Relaxed surfaces of Pr3PPt2 (Cmmm)

Miller indices refer to the conventional cell with roughly a = 4.4 Å, b = 17.4 Å, c = 4.0 Å. A slab's termination, or an adsorbate's site, needn't be the most stable one. Unless it was free, the lattice is the bulk crystal's, which may come from another functional.

A (010) slab (1 P, 3 Pr and 2 Pt atoms), relaxed in PBEsol with the first 3 atoms held:
6
Lattice="3.9786 0 0 0 4.2656 0 0 0 21.4792" pbc="T T F"
Pr 1.989 0 6.554
Pt 0 2.133 7.124
Pt 0 0 9.031
Pr 1.989 2.133 9.595
Pr 0 0 12.24
P 1.989 2.133 12.46

A (010) slab with CH3 added as an adsorbate (1 C, 3 H, 2 P, 6 Pr and 4 Pt atoms), relaxed in PBEsol with the first 6 atoms held:
16
Lattice="3.9786 4.2656 0 -3.9786 4.2656 0 0 0 21.4792" pbc="T T F"
P -1.989 2.133 6.51
P 1.989 2.133 6.51
Pr 0 0 6.731
Pr 0 4.266 6.731
Pr -1.989 2.133 9.373
Pr 1.989 2.133 9.373
Pt 0 0.042 9.967
Pt 0 4.181 9.999
Pt -0.001 6.414 11.81
Pt 0.001 2.206 12.089
Pr -2.003 4.292 12.391
Pr 2.004 4.294 12.39
C 0.009 1.322 14.071
H -0.002 0.194 14.156
H 0.89 1.634 14.666
H -0.854 1.653 14.682

A (010) slab with CH3 added as an adsorbate (1 C, 3 H, 2 P, 6 Pr and 4 Pt atoms), relaxed in PBEsol with the first 6 atoms held:
16
Lattice="3.9786 4.2656 0 -3.9786 4.2656 0 0 0 21.4792" pbc="T T F"
P -1.989 2.133 6.51
P 1.989 2.133 6.51
Pr 0 0 6.731
Pr 0 4.266 6.731
Pr -1.989 2.133 9.373
Pr 1.989 2.133 9.373
Pt -0.003 0.06 9.984
Pt -0.003 4.206 9.984
Pt -0.046 6.398 11.82
Pt -0.012 2.133 12.072
Pr -2.013 4.248 12.399
Pr 1.966 4.283 12.399
C -0.708 2.133 14.119
H -1.826 2.133 14.219
H -0.368 1.26 14.714
H -0.368 3.006 14.714

A (010) slab with CH3 added as an adsorbate (1 C, 3 H, 2 P, 6 Pr and 4 Pt atoms), relaxed in PBEsol with the first 6 atoms held:
16
Lattice="3.9786 4.2656 0 -3.9786 4.2656 0 0 0 21.4792" pbc="T T F"
P -1.989 2.133 6.51
P 1.989 2.133 6.51
Pr 0 0 6.731
Pr 0 4.266 6.731
Pr -1.989 2.133 9.373
Pr 1.989 2.133 9.373
Pt 0.003 0.063 9.98
Pt 0.003 4.202 9.98
Pt 0.034 6.398 11.815
Pt 0.035 2.133 12.095
Pr -1.968 4.272 12.397
Pr 2.011 4.259 12.397
C 0.579 2.133 14.169
H 1.175 1.263 14.544
H 1.175 3.003 14.544
H -0.314 2.133 14.822
